Relaxed point defects in CaMgSiO4 (Pnma)

Each is one defect in a periodic cell, named by the atoms that it adds and removes. Nearby atoms may have rearranged, and its site needn't be the most stable one. Unless it was free, the lattice is the bulk crystal's, which may come from another functional.

Fe in place of one Ca atom (Ca15FeMg16O64Si16, charge +4, atomic moments summing to 2.1 μB), loosely relaxed in r2SCAN:
112
Lattice="0 -6.3659 -9.6292 0 6.3659 -9.6292 11.0906 -6.3659 0" pbc="T T T"
Si 0.976 -1.432 -17.178
Mg 5.552 -3.189 -16.88
Si 10.309 -4.775 -16.496
O 0.827 1.59 -15.809
O 9.658 -6.065 -15.743
O 6.176 -4.776 -15.657
O 9.658 -3.485 -15.743
O 6.322 -1.548 -15.661
O 0.887 -1.514 -15.583
O 3.956 -3.485 -15.535
Si 4.724 -4.776 -14.861
Ca 3.034 -1.656 -14.516
Mg 0.035 -0.044 -14.359
Ca 8.087 -4.776 -14.348
Si 6.406 -1.582 -14.041
O 7.16 -6.659 -13.396
O 7.158 -2.894 -13.396
O 7.139 -0.27 -13.382
O 4.945 -1.578 -13.262
O 10.512 -7.975 -13.186
O 4.763 -4.775 -13.239
O 10.382 -4.776 -13.217
O 1.603 -2.916 -13.144
O 1.637 -0.321 -13.063
Si 0.887 -1.631 -12.418
Ca 2.457 -4.775 -12.206
Ca 2.474 1.589 -12.118
Mg 5.526 -6.364 -12.024
Mg 5.525 -3.188 -12.022
Mg 5.552 -0.021 -12.04
Ca 8.585 -7.952 -11.945
Ca 8.583 -1.599 -11.944
Si 10.296 -4.776 -11.582
O 9.423 -9.842 -10.975
O 9.534 -6.085 -10.941
O 0.532 -4.776 -10.923
O 9.534 -3.465 -10.942
O 6.128 1.59 -10.881
O 6.389 -7.93 -10.839
O 3.836 -6.087 -10.773
O 3.836 -3.466 -10.773
O 0.868 -1.662 -10.795
O 6.388 -1.623 -10.84
O 0.646 1.591 -10.767
O 3.941 2.893 -10.75
O 0.868 4.843 -10.794
O 6.016 -4.776 -10.651
O 3.94 0.288 -10.748
Si 4.678 1.591 -10.079
Si 4.476 -4.776 -10.05
Ca 3.122 -7.977 -9.801
Ca 3.123 -1.575 -9.802
Mg 11.039 -9.596 -9.715
Mg 0.071 -0.057 -9.583
Mg 0.072 3.236 -9.582
Ca 8.069 -4.775 -9.533
Ca 7.996 1.59 -9.545
Si 6.449 -7.943 -9.222
Si 6.45 -1.608 -9.222
O 10.279 -11.141 -8.468
O 7.195 -9.241 -8.547
O 4.974 -7.949 -8.463
O 7.165 -6.628 -8.531
O 7.164 -2.924 -8.531
O 4.975 -1.601 -8.463
O 7.196 -0.31 -8.548
O 4.721 1.591 -8.46
O 10.651 -8.131 -8.382
O 4.298 -4.777 -8.391
O 10.368 -4.776 -8.425
O 10.653 -1.42 -8.382
O 1.758 -0.508 -8.249
O 1.758 3.687 -8.248
O 1.761 -6.322 -8.086
O 1.759 -3.23 -8.087
Si 0.975 -1.754 -7.549
Mg 5.516 -6.403 -7.285
Mg 5.518 -3.147 -7.283
Mg 5.554 0.003 -7.251
Ca 2.496 1.59 -7.348
Fe 2.44 -4.774 -7.211
Ca 8.647 -7.985 -7.123
Ca 8.646 -1.567 -7.123
Si 10.246 -4.776 -6.808
O 9.489 -6.091 -6.177
O 9.488 -3.462 -6.178
O 3.527 -5.973 -6.079
O 5.869 -4.776 -6.097
O 3.529 -3.574 -6.079
O 0.887 -1.673 -5.953
O 6.326 -1.639 -6.033
O 0.61 1.59 -6.016
O 3.955 0.301 -5.906
Si 4.434 -4.774 -5.32
Ca 3.035 -1.529 -4.887
Mg 11.061 -6.359 -4.804
Ca 7.978 -4.776 -4.801
Mg 11.061 -3.193 -4.804
Mg 0.035 -3.142 -4.73
Si 6.409 -1.605 -4.412
O 7.142 -2.917 -3.751
O 4.527 -4.775 -3.733
O 10.17 -4.776 -3.66
O 10.511 -7.943 -3.556
O 4.948 -1.606 -3.635
O 1.604 -0.27 -3.514
O 1.636 -2.865 -3.433
Si 0.886 -1.554 -2.788
Mg 5.553 -3.165 -2.413
Si 10.145 -4.776 -2.048
O 9.423 -6.075 -1.346
Mg 11.038 -6.321 -0.085

Fe in place of one Ca atom (Ca15FeMg16O64Si16, charge -2, atomic moments summing to 3.4 μB), relaxed in r2SCAN:
112
Lattice="0 -6.3659 -9.6292 0 6.3659 -9.6292 11.0906 -6.3659 0" pbc="T T T"
O 1.599 -0.228 -17.907
Si 0.89 -1.553 -17.261
Mg 5.549 -3.182 -16.857
Si 10.208 -4.776 -16.443
O 9.469 -6.081 -15.758
O 9.473 -3.47 -15.757
O 0.584 1.586 -15.689
O 6.118 -4.777 -15.643
O 3.918 -3.467 -15.554
O 0.827 -1.604 -15.642
O 6.403 -1.602 -15.648
Si 4.645 -4.776 -14.879
Ca 3.055 -1.572 -14.581
Mg 0.024 0.005 -14.461
Ca 8.04 -4.776 -14.346
Si 6.44 -1.594 -14.03
O 7.171 -6.651 -13.356
O 7.174 -2.902 -13.354
O 4.693 -4.776 -13.261
O 4.97 -1.598 -13.262
O 7.167 -0.286 -13.349
O 10.519 -7.956 -13.227
O 10.262 -4.775 -13.23
O 1.625 -2.907 -13.138
O 1.628 -0.289 -13.131
Si 0.899 -1.598 -12.46
Ca 2.481 1.59 -12.156
Ca 2.489 -4.776 -12.132
Mg 5.545 -6.364 -12.046
Mg 5.547 -3.188 -12.046
Mg 5.527 -0.003 -12.048
Ca 8.61 -7.957 -11.935
Ca 8.61 -1.593 -11.934
Si 10.207 -4.775 -11.609
O 9.462 -9.831 -10.948
O 9.473 -6.084 -10.94
O 0.567 -4.775 -10.858
O 6.13 -4.776 -10.852
O 9.472 -3.466 -10.94
O 6.4 -7.966 -10.835
O 0.855 -1.603 -10.84
O 6.398 -1.586 -10.834
O 0.581 1.592 -10.833
O 6.102 1.591 -10.838
O 0.857 4.787 -10.838
O 3.938 -6.083 -10.737
O 3.938 -3.468 -10.739
O 3.906 0.277 -10.722
O 3.905 2.909 -10.72
Si 4.635 1.593 -10.059
Si 4.663 -4.775 -10.049
Ca 3.059 -7.908 -9.693
Ca 3.058 -1.638 -9.703
Mg 0.015 -6.334 -9.608
Mg 0.024 -3.214 -9.607
Mg 0.008 -0.015 -9.622
Mg 0.007 3.198 -9.622
Ca 8.016 -4.775 -9.527
Ca 8.023 1.59 -9.54
Si 6.454 -7.968 -9.215
Si 6.45 -1.586 -9.214
O 7.177 -9.278 -8.538
O 7.196 -6.667 -8.546
O 7.193 -2.886 -8.544
O 7.173 -0.275 -8.538
O 10.2 -11.14 -8.434
O 4.988 -7.966 -8.446
O 10.52 -7.968 -8.415
O 4.811 -4.777 -8.449
O 10.249 -4.775 -8.418
O 4.984 -1.588 -8.445
O 10.514 -1.584 -8.415
O 4.697 1.592 -8.439
O 1.618 -2.941 -8.29
O 1.629 -0.305 -8.306
O 1.629 3.499 -8.304
Si 0.9 -1.626 -7.636
Mg 5.527 -6.348 -7.253
Mg 5.522 -3.206 -7.251
Ca 2.473 1.595 -7.342
Fe 2.468 -4.803 -7.189
Mg 5.546 -0.004 -7.229
Ca 8.616 -7.966 -7.119
Ca 8.609 -1.587 -7.117
Si 10.192 -4.775 -6.799
O 9.46 -6.083 -6.127
O 9.459 -3.467 -6.127
O 6.12 -4.772 -6.009
O 0.829 -1.58 -6.016
O 6.392 -1.59 -6.02
O 0.569 1.591 -6.029
O 3.945 -6.108 -5.94
O 3.918 -3.468 -5.942
O 3.916 0.282 -5.926
Si 4.629 -4.781 -5.269
Ca 3.052 -1.62 -4.959
Mg 11.088 -6.37 -4.816
Mg 0.031 -3.19 -4.837
Mg 11.086 -3.182 -4.815
Ca 8.009 -4.776 -4.72
Si 6.437 -1.593 -4.401
O 7.166 -2.899 -3.72
O 10.521 -7.961 -3.597
O 4.672 -4.774 -3.638
O 10.233 -4.775 -3.612
O 4.966 -1.589 -3.635
O 1.629 -2.897 -3.501
O 1.626 -0.279 -3.51
Si 0.9 -1.587 -2.83
Mg 5.526 -3.182 -2.419
Si 10.189 -4.774 -1.992
O 9.461 -6.084 -1.319

Fe in place of one Ca atom (Ca15FeMg16O64Si16, charge -1, atomic moments summing to 3.1 μB), loosely relaxed in r2SCAN:
112
Lattice="0 -6.3659 -9.6292 0 6.3659 -9.6292 11.0906 -6.3659 0" pbc="T T T"
O 1.615 -0.247 -17.917
Si 0.894 -1.561 -17.267
Mg 5.544 -3.181 -16.858
Si 10.213 -4.775 -16.437
O 9.472 -6.08 -15.755
O 9.47 -3.47 -15.756
O 0.589 1.593 -15.686
O 6.124 -4.774 -15.648
O 3.918 -3.467 -15.555
O 0.827 -1.608 -15.648
O 6.392 -1.594 -15.643
Si 4.652 -4.774 -14.885
Ca 3.049 -1.562 -14.593
Mg 0.03 0.005 -14.466
Ca 8.043 -4.776 -14.343
Si 6.433 -1.591 -14.025
O 7.175 -6.652 -13.354
O 7.171 -2.899 -13.357
O 4.694 -4.774 -13.267
O 4.963 -1.593 -13.26
O 7.165 -0.286 -13.348
O 10.516 -7.957 -13.231
O 10.264 -4.777 -13.222
O 1.625 -2.907 -13.142
O 1.626 -0.292 -13.13
Si 0.895 -1.602 -12.463
Ca 2.483 1.589 -12.159
Ca 2.488 -4.776 -12.133
Mg 5.55 -6.363 -12.046
Mg 5.546 -3.187 -12.048
Mg 5.526 -0.005 -12.047
Ca 8.61 -7.96 -11.932
Ca 8.609 -1.594 -11.93
Si 10.213 -4.778 -11.601
O 9.459 -9.835 -10.946
O 9.474 -6.086 -10.938
O 0.568 -4.776 -10.854
O 6.135 -4.774 -10.858
O 9.474 -3.469 -10.939
O 6.401 -7.967 -10.828
O 0.856 -1.61 -10.842
O 6.402 -1.587 -10.829
O 0.587 1.588 -10.824
O 6.106 1.589 -10.845
O 0.853 4.78 -10.844
O 3.944 -6.083 -10.742
O 3.941 -3.468 -10.742
O 3.908 0.273 -10.719
O 3.908 2.904 -10.723
Si 4.668 -4.775 -10.056
Si 4.641 1.589 -10.064
Ca 3.056 -7.911 -9.704
Ca 3.058 -1.645 -9.694
Mg 0.024 -6.338 -9.606
Mg 0.013 -3.219 -9.607
Mg 0.007 -0.019 -9.62
Mg 0.008 3.195 -9.619
Ca 8.018 -4.776 -9.525
Ca 8.024 1.59 -9.537
Si 6.446 -7.965 -9.209
Si 6.451 -1.586 -9.21
O 7.172 -9.276 -8.536
O 7.195 -6.666 -8.546
O 4.813 -4.772 -8.455
O 7.199 -2.885 -8.545
O 7.177 -0.274 -8.537
O 10.203 -11.143 -8.427
O 4.981 -7.961 -8.44
O 10.511 -7.972 -8.42
O 10.25 -4.78 -8.411
O 4.986 -1.584 -8.441
O 10.515 -1.584 -8.419
O 4.698 1.591 -8.445
O 1.599 -2.959 -8.271
O 1.628 -0.321 -8.303
O 1.63 3.487 -8.305
Si 0.885 -1.633 -7.634
Mg 5.522 -6.343 -7.255
Mg 5.53 -3.202 -7.255
Ca 2.473 1.586 -7.343
Fe 2.476 -4.73 -7.213
Mg 5.55 -0.003 -7.227
Ca 8.61 -7.966 -7.116
Ca 8.617 -1.586 -7.117
Si 10.197 -4.778 -6.793
O 9.458 -6.084 -6.126
O 9.458 -3.471 -6.127
O 3.906 -6.074 -5.952
O 6.122 -4.783 -6.015
O 0.824 -1.583 -6.015
O 6.405 -1.586 -6.014
O 0.573 1.587 -6.022
O 3.944 -3.443 -5.948
O 3.921 0.283 -5.925
Si 4.631 -4.769 -5.278
Ca 3.053 -1.613 -4.955
Mg 11.083 -6.37 -4.813
Mg 0.023 -3.192 -4.832
Mg 11.085 -3.184 -4.815
Ca 8.008 -4.776 -4.719
Si 6.437 -1.593 -4.396
O 7.166 -2.9 -3.719
O 10.514 -7.963 -3.601
O 4.666 -4.776 -3.648
O 10.229 -4.777 -3.606
O 4.967 -1.588 -3.63
O 1.626 -2.897 -3.503
O 1.622 -0.282 -3.51
Si 0.893 -1.589 -2.834
Mg 5.526 -3.181 -2.419
Si 10.191 -4.777 -1.987
O 9.462 -6.085 -1.315

Fe in place of one Ca atom (Ca15FeMg16O64Si16, charge +1, atomic moments summing to 4.8 μB), loosely relaxed in r2SCAN:
112
Lattice="0 -6.3659 -9.6292 0 6.3659 -9.6292 11.0906 -6.3659 0" pbc="T T T"
O 1.696 -0.075 -17.791
Si 0.95 -1.481 -17.224
Mg 5.546 -3.181 -16.867
Si 10.251 -4.776 -16.439
O 9.554 -6.075 -15.733
O 6.142 -4.776 -15.659
O 9.554 -3.476 -15.733
O 6.358 -1.555 -15.655
O 0.705 1.59 -15.725
O 3.93 -3.471 -15.558
O 0.862 -1.552 -15.617
Si 4.672 -4.775 -14.889
Ca 3.05 -1.619 -14.546
Mg 0.025 -0.017 -14.397
Mg 0.024 3.196 -14.396
Ca 8.049 -4.776 -14.335
Si 6.425 -1.578 -14.036
O 7.17 -6.664 -13.379
O 7.169 -2.888 -13.379
O 7.152 -0.27 -13.363
O 4.718 -4.775 -13.27
O 4.958 -1.58 -13.264
O 10.52 -7.969 -13.208
O 10.317 -4.776 -13.21
O 1.623 -2.912 -13.141
O 1.633 -0.304 -13.096
Si 0.899 -1.617 -12.442
Ca 2.484 -4.776 -12.171
Mg 5.545 -6.363 -12.052
Mg 5.544 -3.189 -12.052
Mg 5.532 -0.006 -12.051
Ca 2.472 1.59 -12.132
Ca 8.601 -7.959 -11.936
Ca 8.601 -1.591 -11.936
Si 10.255 -4.776 -11.581
O 9.457 -9.835 -10.946
O 9.512 -6.091 -10.932
O 0.566 -4.775 -10.869
O 9.512 -3.46 -10.933
O 6.114 1.59 -10.869
O 6.396 -7.954 -10.834
O 3.909 -6.084 -10.764
O 6.105 -4.776 -10.808
O 3.909 -3.468 -10.764
O 0.876 -1.643 -10.817
O 6.396 -1.6 -10.833
O 0.619 1.59 -10.784
O 0.876 4.823 -10.817
O 3.919 0.279 -10.734
O 3.92 2.901 -10.735
Si 4.615 -4.776 -10.074
Si 4.657 1.59 -10.075
Ca 3.097 -7.94 -9.758
Ca 3.097 -1.612 -9.757
Mg 11.086 -12.693 -9.652
Mg 11.085 -9.589 -9.652
Mg 0.044 -0.041 -9.599
Mg 0.045 3.22 -9.599
Ca 8.049 -4.775 -9.542
Ca 8.011 1.59 -9.545
Si 6.447 -7.951 -9.214
Si 6.447 -1.601 -9.214
O 7.183 -9.256 -8.54
O 4.974 -7.958 -8.453
O 7.168 -6.637 -8.54
O 7.169 -2.914 -8.539
O 4.975 -1.593 -8.452
O 7.183 -0.296 -8.541
O 4.711 1.59 -8.457
O 10.25 -11.141 -8.422
O 10.594 -8.055 -8.398
O 4.582 -4.776 -8.447
O 10.312 -4.776 -8.412
O 10.597 -1.496 -8.398
O 1.699 -0.42 -8.281
O 1.7 3.599 -8.281
O 1.693 -3.11 -8.161
Si 0.948 -1.705 -7.595
Mg 5.483 -6.355 -7.288
Mg 5.484 -3.197 -7.286
Ca 2.488 1.59 -7.35
Fe 2.358 -4.775 -7.191
Mg 5.547 -0.005 -7.238
Ca 8.623 -7.972 -7.123
Ca 8.625 -1.579 -7.123
Si 10.224 -4.776 -6.795
O 9.475 -6.086 -6.148
O 9.476 -3.465 -6.148
O 3.681 -6.025 -6.039
O 5.967 -4.777 -6.044
O 3.682 -3.526 -6.039
O 0.859 -1.634 -5.987
O 6.36 -1.631 -6.026
O 0.594 1.59 -6.016
O 3.931 0.286 -5.929
Si 4.494 -4.776 -5.307
Ca 3.049 -1.566 -4.916
Mg 11.08 -6.364 -4.804
Ca 7.979 -4.776 -4.769
Mg 11.081 -3.188 -4.804
Si 6.426 -1.608 -4.407
O 4.582 -4.776 -3.698
O 7.154 -2.916 -3.733
O 10.519 -7.949 -3.579
O 10.21 -4.775 -3.62
O 4.959 -1.605 -3.635
O 1.632 -2.882 -3.467
O 1.622 -0.273 -3.512
Si 0.898 -1.568 -2.812
Mg 5.533 -3.181 -2.423
Si 10.18 -4.775 -2.003
O 9.458 -6.081 -1.316

Fe in place of one Ca atom (Ca15FeMg16O64Si16, charge +3, atomic moments summing to 3 μB), loosely relaxed in r2SCAN:
112
Lattice="0 -6.3659 -9.6292 0 6.3659 -9.6292 11.0906 -6.3659 0" pbc="T T T"
O 1.729 -0.016 -17.746
Si 0.96 -1.449 -17.198
Mg 5.541 -3.184 -16.882
Si 10.261 -4.775 -16.442
O 9.567 -6.075 -15.732
O 6.154 -4.775 -15.665
O 9.568 -3.475 -15.732
O 6.309 -1.524 -15.666
O 0.715 1.589 -15.723
O 0.872 -1.527 -15.596
O 3.937 -3.48 -15.55
Si 4.697 -4.776 -14.88
Ca 3.034 -1.642 -14.533
Mg 0.026 -0.016 -14.389
Mg 0.024 3.195 -14.389
Ca 8.064 -4.775 -14.345
Si 6.405 -1.567 -14.048
O 7.161 -6.672 -13.406
O 7.159 -2.878 -13.407
O 7.139 -0.262 -13.373
O 4.74 -4.775 -13.263
O 4.944 -1.572 -13.267
O 10.516 -7.97 -13.193
O 10.341 -4.776 -13.203
O 1.615 -2.914 -13.135
O 1.638 -0.316 -13.074
Si 0.889 -1.624 -12.423
Ca 2.487 -4.776 -12.173
Mg 5.547 -6.361 -12.056
Mg 5.546 -3.191 -12.055
Ca 2.472 1.59 -12.121
Mg 5.546 -0.023 -12.029
Ca 8.592 -7.954 -11.946
Ca 8.589 -1.596 -11.945
Si 10.275 -4.776 -11.577
O 9.443 -9.843 -10.961
O 9.522 -6.088 -10.93
O 0.553 -4.776 -10.89
O 9.522 -3.462 -10.931
O 6.118 1.591 -10.868
O 6.399 -7.951 -10.845
O 3.912 -6.083 -10.771
O 6.108 -4.776 -10.777
O 3.911 -3.47 -10.771
O 0.867 -1.655 -10.8
O 6.397 -1.601 -10.845
O 0.632 1.59 -10.774
O 0.867 4.834 -10.799
O 3.927 0.283 -10.733
O 3.929 2.9 -10.735
Si 4.608 -4.776 -10.067
Si 4.664 1.591 -10.071
Ca 3.108 -7.943 -9.78
Ca 3.109 -1.608 -9.78
Mg 11.062 -12.681 -9.663
Mg 11.06 -9.602 -9.665
Mg 0.06 -0.054 -9.584
Mg 0.059 3.234 -9.583
Ca 8.065 -4.775 -9.531
Ca 8.007 1.59 -9.531
Si 6.451 -7.95 -9.228
Si 6.451 -1.6 -9.227
O 7.188 -9.248 -8.542
O 4.978 -7.954 -8.47
O 7.176 -6.638 -8.548
O 7.176 -2.913 -8.549
O 4.978 -1.597 -8.469
O 7.189 -0.302 -8.544
O 4.714 1.591 -8.453
O 10.256 -11.141 -8.428
O 10.619 -8.098 -8.384
O 4.553 -4.775 -8.438
O 10.348 -4.777 -8.416
O 10.619 -1.456 -8.384
O 1.728 -0.471 -8.262
O 1.729 3.649 -8.262
O 1.728 -3.172 -8.113
Si 0.959 -1.738 -7.567
Ca 2.486 1.589 -7.357
Mg 5.507 -6.357 -7.319
Mg 5.508 -3.192 -7.316
Mg 5.543 -0.001 -7.253
Fe 2.403 -4.775 -7.175
Ca 8.635 -7.981 -7.117
Ca 8.634 -1.572 -7.118
Si 10.236 -4.776 -6.799
O 9.483 -6.089 -6.161
O 9.482 -3.463 -6.162
O 3.58 -5.98 -6.077
O 5.917 -4.777 -6.054
O 3.583 -3.568 -6.076
O 0.87 -1.659 -5.965
O 6.316 -1.661 -6.037
O 0.603 1.59 -6.015
O 3.936 0.294 -5.92
Si 4.465 -4.775 -5.312
Ca 3.035 -1.543 -4.903
Mg 11.07 -6.363 -4.803
Ca 7.983 -4.776 -4.783
Mg 11.071 -3.189 -4.804
Si 6.409 -1.619 -4.418
O 4.533 -4.778 -3.719
O 7.142 -2.924 -3.743
O 10.515 -7.947 -3.562
O 10.201 -4.776 -3.641
O 4.947 -1.614 -3.64
O 1.615 -0.273 -3.505
O 1.635 -2.871 -3.445
Si 0.887 -1.562 -2.793
Mg 5.549 -3.161 -2.401
Si 10.172 -4.776 -2.027
O 9.443 -6.075 -1.332

Fe in place of one Ca atom (Ca15FeMg16O64Si16, charge +2, atomic moments summing to 3.9 μB), loosely relaxed in HSE06:
112
Lattice="0 -6.3659 -9.6292 0 6.3659 -9.6292 11.0906 -6.3659 0" pbc="T T T"
O 1.715 0.013 -17.712
Si 0.964 -1.442 -17.195
Mg 5.542 -3.177 -16.881
Si 10.234 -4.775 -16.425
O 9.546 -6.073 -15.719
O 6.139 -4.776 -15.671
O 9.547 -3.478 -15.718
O 6.331 -1.51 -15.667
O 0.684 1.59 -15.692
O 3.927 -3.475 -15.567
O 0.868 -1.53 -15.597
Si 4.674 -4.776 -14.901
Ca 3.02 -1.674 -14.511
Mg 0.009 -0.017 -14.365
Mg 0.01 3.198 -14.364
Ca 8.031 -4.775 -14.335
Si 6.414 -1.556 -14.05
O 7.16 -6.684 -13.41
O 7.16 -2.867 -13.411
O 7.14 -0.253 -13.373
O 4.713 -4.775 -13.284
O 4.949 -1.562 -13.28
O 10.52 -7.98 -13.191
O 10.325 -4.776 -13.19
O 1.615 -2.922 -13.129
O 1.634 -0.319 -13.075
Si 0.894 -1.628 -12.427
Mg 5.552 -6.36 -12.074
Ca 2.479 -4.775 -12.141
Mg 5.552 -3.191 -12.074
Ca 2.456 1.59 -12.121
Mg 5.548 -0.027 -12.03
Ca 8.599 -7.95 -11.947
Ca 8.599 -1.601 -11.947
Si 10.268 -4.775 -11.563
O 9.431 -9.838 -10.954
O 9.528 -6.092 -10.922
O 0.534 -4.776 -10.874
O 9.528 -3.459 -10.922
O 6.107 1.59 -10.88
O 6.414 -7.959 -10.843
O 3.931 -6.081 -10.765
O 6.131 -4.776 -10.838
O 3.932 -3.471 -10.765
O 0.88 -1.663 -10.803
O 6.414 -1.595 -10.843
O 0.629 1.591 -10.767
O 0.879 4.842 -10.802
O 3.923 0.282 -10.744
O 3.924 2.899 -10.745
Si 4.653 -4.776 -10.092
Si 4.655 1.59 -10.085
Ca 3.129 -7.946 -9.783
Ca 3.129 -1.606 -9.783
Mg 11.038 -9.6 -9.67
Ca 8.064 -4.776 -9.565
Mg 0.061 -0.058 -9.592
Mg 0.06 3.238 -9.591
Ca 7.996 1.59 -9.548
Si 6.474 -7.957 -9.228
Si 6.474 -1.595 -9.228
O 7.212 -6.649 -8.563
O 7.212 -2.903 -8.563
O 7.195 -9.256 -8.54
O 5.001 -7.943 -8.474
O 4.67 -4.776 -8.467
O 5.001 -1.609 -8.474
O 7.196 -0.296 -8.54
O 4.704 1.591 -8.47
O 10.239 -11.141 -8.406
O 10.628 -8.099 -8.381
O 10.354 -4.777 -8.405
O 10.628 -1.454 -8.381
O 1.743 -0.493 -8.262
O 1.743 3.672 -8.262
O 1.714 -3.2 -8.083
Si 0.964 -1.744 -7.566
Mg 5.561 -6.341 -7.358
Mg 5.561 -3.21 -7.357
Ca 2.487 1.59 -7.353
Mg 5.542 -0.009 -7.252
Ca 8.64 -7.98 -7.122
Fe 2.327 -4.776 -7.134
Ca 8.64 -1.571 -7.122
Si 10.235 -4.776 -6.793
O 9.477 -6.083 -6.157
O 9.477 -3.469 -6.157
O 3.533 -5.955 -6.079
O 5.894 -4.776 -6.051
O 3.533 -3.596 -6.079
O 0.868 -1.656 -5.967
O 6.334 -1.676 -6.038
O 0.598 1.59 -6.008
O 3.928 0.29 -5.938
Si 4.451 -4.776 -5.314
Ca 3.02 -1.512 -4.882
Mg 11.069 -6.357 -4.791
Ca 7.989 -4.775 -4.761
Mg 11.07 -3.194 -4.791
Si 6.415 -1.629 -4.421
O 4.508 -4.776 -3.732
O 7.141 -2.931 -3.743
O 4.95 -1.623 -3.651
O 10.519 -7.937 -3.561
O 10.184 -4.775 -3.622
O 1.615 -0.263 -3.498
O 1.633 -2.866 -3.445
Si 0.894 -1.558 -2.796
Mg 5.549 -3.159 -2.401
Si 10.152 -4.775 -2.009
O 9.43 -6.079 -1.325
Mg 11.037 -6.318 -0.04

Fe in place of one Ca atom (Ca15FeMg16O64Si16, charge +1, atomic moments summing to 4.8 μB), loosely relaxed in HSE06:
112
Lattice="0 -6.3659 -9.6292 0 6.3659 -9.6292 11.0906 -6.3659 0" pbc="T T T"
O 1.693 -0.084 -17.79
Si 0.948 -1.486 -17.229
Mg 5.547 -3.18 -16.868
Si 10.258 -4.775 -16.44
O 9.561 -6.07 -15.734
O 6.142 -4.776 -15.657
O 9.56 -3.481 -15.734
O 0.712 1.59 -15.73
O 3.931 -3.474 -15.557
O 0.864 -1.551 -15.623
O 6.358 -1.555 -15.647
Si 4.673 -4.776 -14.891
Ca 3.047 -1.624 -14.543
Mg 0.027 -0.02 -14.395
Ca 8.047 -4.775 -14.337
Si 6.43 -1.579 -14.03
O 7.174 -6.663 -13.379
O 7.173 -2.888 -13.379
O 7.157 -0.271 -13.365
O 4.716 -4.775 -13.274
O 4.961 -1.581 -13.269
O 10.524 -7.971 -13.204
O 10.32 -4.776 -13.204
O 1.623 -2.912 -13.141
O 1.635 -0.304 -13.094
Si 0.902 -1.617 -12.444
Ca 2.481 -4.775 -12.168
Mg 5.546 -6.364 -12.051
Mg 5.546 -3.188 -12.051
Mg 5.536 -0.01 -12.052
Ca 2.474 1.59 -12.129
Ca 8.602 -7.96 -11.936
Ca 8.602 -1.592 -11.936
Si 10.251 -4.775 -11.577
O 9.452 -9.837 -10.946
O 9.508 -6.087 -10.931
O 0.558 -4.775 -10.872
O 9.507 -3.464 -10.931
O 6.108 1.59 -10.869
O 6.403 -7.952 -10.825
O 3.906 -6.084 -10.766
O 6.099 -4.776 -10.802
O 3.907 -3.467 -10.765
O 0.88 -1.641 -10.822
O 6.403 -1.601 -10.825
O 0.615 1.591 -10.788
O 0.88 4.821 -10.823
O 3.922 0.283 -10.737
O 3.922 2.898 -10.737
Si 4.608 -4.776 -10.078
Si 4.655 1.59 -10.076
Ca 3.104 -7.944 -9.761
Ca 3.103 -1.608 -9.76
Mg 11.082 -12.694 -9.655
Mg 11.082 -9.589 -9.654
Mg 0.043 -0.042 -9.599
Mg 0.043 3.223 -9.599
Ca 8.04 -4.776 -9.541
Ca 8.007 1.59 -9.547
Si 6.453 -7.951 -9.209
Si 6.454 -1.601 -9.208
O 7.19 -9.252 -8.536
O 4.98 -7.957 -8.455
O 7.171 -6.638 -8.536
O 4.572 -4.775 -8.454
O 7.172 -2.913 -8.535
O 4.981 -1.595 -8.455
O 7.19 -0.299 -8.537
O 4.709 1.59 -8.461
O 10.248 -11.141 -8.419
O 10.593 -8.057 -8.397
O 10.309 -4.776 -8.406
O 10.594 -1.494 -8.397
O 1.703 -0.422 -8.284
O 1.704 3.601 -8.285
O 1.691 -3.103 -8.159
Si 0.946 -1.701 -7.6
Mg 5.482 -6.354 -7.287
Mg 5.483 -3.197 -7.286
Ca 2.491 1.59 -7.346
Fe 2.36 -4.777 -7.209
Mg 5.548 -0.005 -7.238
Ca 8.627 -7.971 -7.12
Ca 8.627 -1.58 -7.12
Si 10.219 -4.775 -6.792
O 9.47 -6.083 -6.147
O 9.471 -3.468 -6.147
O 3.665 -6.015 -6.043
O 5.962 -4.777 -6.043
O 3.665 -3.538 -6.044
O 0.863 -1.636 -5.994
O 6.362 -1.631 -6.018
O 0.59 1.59 -6.022
O 3.931 0.288 -5.927
Si 4.49 -4.776 -5.314
Ca 3.048 -1.563 -4.914
Mg 11.079 -6.362 -4.804
Ca 7.974 -4.775 -4.764
Mg 0.027 -3.166 -4.765
Mg 11.08 -3.189 -4.804
Si 6.431 -1.606 -4.401
O 4.572 -4.776 -3.709
O 7.157 -2.914 -3.734
O 10.523 -7.947 -3.574
O 10.205 -4.775 -3.614
O 4.962 -1.605 -3.64
O 1.635 -2.881 -3.465
O 1.623 -0.274 -3.512
Si 0.902 -1.568 -2.815
Mg 5.536 -3.177 -2.423
Si 10.172 -4.775 -1.999
O 9.451 -6.08 -1.318
